Relaxed structures: Fm-3m BaF2(110) on I-42d CuGaSe2(110)

3 cells of BaF2(110) on 2 of CuGaSe2(110), with [1-1-2] along [1-10]; the film is strained by +5.0% and +3.6% in the plane and −3.8% along its normal. The learned potential PET-MAD placed the film on the substrate, for up to three pairs of terminations. DFT then relaxed up to 6 Å on each side of the interface, with the rest of the substrate held and the rest of the film rigid, and the same atoms of each slab alone.

The interface (27 Ba, 24 Cu, 54 F, 24 Ga and 48 Se atoms), relaxed in r2SCAN+rVV10:
177
Lattice="4.6083 6.4309 0 -8.9742 6.4309 0 0 0 56" pbc="T T F"
Se -3.401 2.473 7.106
Se -5.584 8.904 7.106
Se -7.938 5.701 7.448
Se -1.146 5.7 7.448
Ga -5.898 6.819 8.026
Ga 0.893 6.819 8.026
Cu -1.494 3.41 8.051
Cu -3.676 9.841 8.051
Cu -6.474 9.459 9.248
Cu 0.317 9.459 9.248
Ga -2.25 6.434 9.445
Ga 4.541 6.435 9.445
Se 0.098 2.423 9.46
Se -4.485 5.522 9.456
Se 2.306 5.522 9.456
Se -2.085 8.853 9.46
Ga -1.067 3.226 11.416
Se -7.863 5.647 11.436
Se -1.071 5.647 11.436
Cu -5.586 6.423 11.401
Cu 1.205 6.423 11.401
Se -5.537 8.832 11.392
Se 1.254 8.832 11.392
Ga -3.25 9.657 11.416
Cu 0 0 13.395
Se 0.021 2.399 13.41
Ga -4.487 3.215 13.395
Ga 2.304 3.215 13.395
Se -4.448 5.639 13.379
Se 2.343 5.639 13.379
Cu -2.183 6.431 13.395
Se -2.161 8.83 13.41
Se -3.356 2.424 15.388
Cu -1.091 3.215 15.372
Se -1.07 5.615 15.357
Ga -5.579 6.431 15.372
Ga 1.213 6.431 15.372
Se -5.539 8.855 15.388
Cu -3.274 9.646 15.372
Se -3.253 12.045 15.357
Se 0.039 2.424 17.335
Se -2.144 8.855 17.335
Ga 0 0 17.35
Cu -4.487 3.215 17.35
Cu 2.304 3.215 17.35
Se -4.466 5.615 17.365
Se 2.326 5.615 17.365
Ga -2.183 6.431 17.35
Ga -1.091 3.215 19.328
Se -7.843 5.639 19.343
Se -1.052 5.639 19.343
Cu -5.579 6.431 19.328
Cu 1.213 6.431 19.328
Se -5.557 8.83 19.313
Se 1.234 8.83 19.313
Ga -3.274 9.646 19.328
Cu 0 0 21.306
Se 0.021 2.399 21.321
Ga -4.487 3.215 21.306
Ga 2.304 3.215 21.306
Se -4.448 5.639 21.291
Se 2.343 5.639 21.291
Cu -2.183 6.431 21.306
Se -2.161 8.83 21.321
Se -3.356 2.424 23.299
Cu -1.091 3.215 23.284
Se -1.07 5.615 23.269
Ga -5.579 6.431 23.284
Ga 1.213 6.431 23.284
Se -5.539 8.855 23.299
Cu -3.274 9.646 23.284
Se -3.253 12.045 23.269
Se 0.046 2.43 25.22
Se -2.165 8.859 25.236
Se -4.455 5.617 25.294
Se 2.337 5.617 25.299
Ga -8.958 6.438 25.263
Ga -2.165 6.436 25.26
Cu -6.666 9.649 25.271
Cu 0.099 9.644 25.268
Ga -1.079 3.225 27.218
Se -7.804 5.625 27.237
Se -0.981 5.647 27.231
Se -5.62 8.77 27.244
Se 1.266 8.752 27.175
Ga -3.377 9.632 27.21
Cu -5.429 6.333 27.4
Cu 1.392 6.327 27.407
Ga -4.763 3.535 28.625
Cu -2.664 6.533 28.61
Cu 4.104 6.515 28.626
Se -0.06 2.381 29.201
Ga 2.198 3.304 29.17
Se -2.194 8.824 29.159
Se -4.586 5.648 29.54
Se 2.17 5.635 29.543
F -5.967 8.984 30.631
Ba -0.964 1.029 32.23
Ba -3.811 9.162 32.228
F -3.069 2.51 32.261
Ba -2.431 5.07 32.31
F -1.744 7.613 32.255
F -0.301 3.499 32.382
F -4.46 6.7 32.542
F -3.772 11.807 32.512
F 2.124 6.562 34.137
Ba -6.312 6.069 34.182
Ba -0.132 8.261 34.186
F -5.513 8.953 34.188
F 0.564 1.381 34.305
Ba 1.25 3.993 34.336
F -4.024 4.457 34.3
F -2.317 9.851 34.268
F -0.894 5.622 34.353
F -4.754 6.687 36.313
Ba -3.941 9.327 36.35
Ba -1.028 0.742 36.373
F -3.212 2.345 36.351
F -0.288 3.422 36.362
F 2.825 4.549 36.397
Ba -2.521 5.067 36.382
F -1.754 7.71 36.361
F -3.206 11.98 36.355
F 0.509 1.308 38.46
Ba 1.261 3.973 38.46
F -4.052 4.494 38.461
F -0.946 5.595 38.46
Ba -6.258 6.117 38.46
F 2.012 6.637 38.461
Ba -0.195 8.26 38.46
F -5.507 8.781 38.461
F -2.401 9.882 38.46
Ba -1.043 0.757 40.555
F -3.25 2.379 40.555
F -0.292 3.422 40.555
F 2.813 4.523 40.555
Ba -2.499 5.045 40.555
F -4.705 6.667 40.555
F -1.747 7.709 40.555
Ba -3.954 9.332 40.555
F -3.203 11.996 40.555
F 0.509 1.308 42.649
Ba 1.261 3.973 42.649
F -4.052 4.494 42.65
F -0.946 5.595 42.649
Ba -6.258 6.117 42.649
F 2.012 6.637 42.65
Ba -0.195 8.26 42.649
F -5.507 8.781 42.65
F -2.401 9.882 42.649
Ba -1.044 0.759 44.728
Ba -2.499 5.047 44.728
Ba -3.955 9.334 44.728
F -3.25 2.378 44.77
F -0.285 3.421 44.771
F 2.814 4.522 44.77
F -4.705 6.666 44.77
F -1.74 7.708 44.771
F -3.196 11.995 44.771
F 0.509 1.301 46.843
F -4.049 4.491 46.845
F -0.947 5.588 46.843
F 2.015 6.634 46.845
F -5.504 8.778 46.845
F -2.402 9.876 46.843
Ba 1.262 3.969 46.95
Ba -6.257 6.113 46.95
Ba -0.194 8.256 46.95
Ba -1.042 0.751 48.788
Ba -2.497 5.039 48.788
Ba -3.952 9.326 48.788
F -3.096 2.433 48.866
F -0.434 3.354 48.867
F 2.968 4.577 48.866
F -4.551 6.721 48.866
F -1.889 7.641 48.867
F -3.345 11.928 48.867

The strained slab of Fm-3m BaF2(110) alone (27 Ba and 54 F atoms), relaxed in r2SCAN+rVV10:
81
Lattice="4.6083 6.4309 0 -8.9742 6.4309 0 0 0 30.24" pbc="T T F"
F -3.117 2.43 6.816
F -0.426 3.364 6.816
F 2.948 4.573 6.816
F -4.572 6.718 6.816
F -1.881 7.65 6.815
F -3.337 11.938 6.814
Ba -1.045 0.754 6.888
Ba -2.5 5.041 6.888
Ba -3.956 9.328 6.887
Ba 1.259 3.97 8.744
Ba -6.261 6.113 8.743
Ba -0.197 8.258 8.743
F 0.507 1.304 8.838
F -4.053 4.49 8.837
F -0.949 5.592 8.839
F 2.011 6.633 8.837
F -5.508 8.777 8.838
F -2.404 9.879 8.837
F -3.253 2.38 10.92
F -0.293 3.417 10.919
F 2.811 4.524 10.921
F -4.708 6.667 10.92
F -1.749 7.705 10.919
F -3.205 11.991 10.919
Ba -1.046 0.755 10.957
Ba -2.502 5.042 10.956
Ba -3.957 9.329 10.957
F 0.506 1.306 13.031
Ba 1.257 3.972 13.031
F -4.055 4.492 13.032
F -0.95 5.594 13.031
Ba -6.262 6.115 13.031
F 2.008 6.636 13.032
Ba -0.198 8.259 13.031
F -5.511 8.78 13.032
F -2.405 9.881 13.031
Ba -1.047 0.756 15.126
F -3.254 2.378 15.125
F -0.296 3.421 15.126
F 2.81 4.522 15.125
Ba -2.503 5.043 15.126
F -4.709 6.666 15.125
F -1.751 7.708 15.126
Ba -3.958 9.331 15.126
F -3.207 11.995 15.126
F 0.506 1.306 17.22
Ba 1.257 3.972 17.22
F -4.055 4.492 17.221
F -0.95 5.594 17.22
Ba -6.262 6.115 17.22
F 2.008 6.636 17.221
Ba -0.198 8.259 17.22
F -5.511 8.78 17.221
F -2.405 9.881 17.22
Ba -1.048 0.758 19.299
F -3.253 2.377 19.34
F -0.289 3.419 19.342
F 2.81 4.521 19.34
Ba -2.503 5.045 19.299
F -4.709 6.665 19.34
F -1.744 7.707 19.342
Ba -3.959 9.333 19.299
F -3.199 11.994 19.342
F 0.505 1.3 21.413
F -4.053 4.489 21.416
F -0.951 5.587 21.413
F 2.011 6.633 21.416
F -5.508 8.777 21.416
F -2.406 9.874 21.413
Ba 1.258 3.968 21.521
Ba -6.261 6.112 21.521
Ba -0.198 8.255 21.521
Ba -1.045 0.75 23.359
F -3.1 2.432 23.437
F -0.438 3.353 23.438
F 2.964 4.576 23.437
Ba -2.501 5.038 23.359
F -4.555 6.719 23.437
F -1.893 7.64 23.438
Ba -3.956 9.325 23.359
F -3.348 11.927 23.438
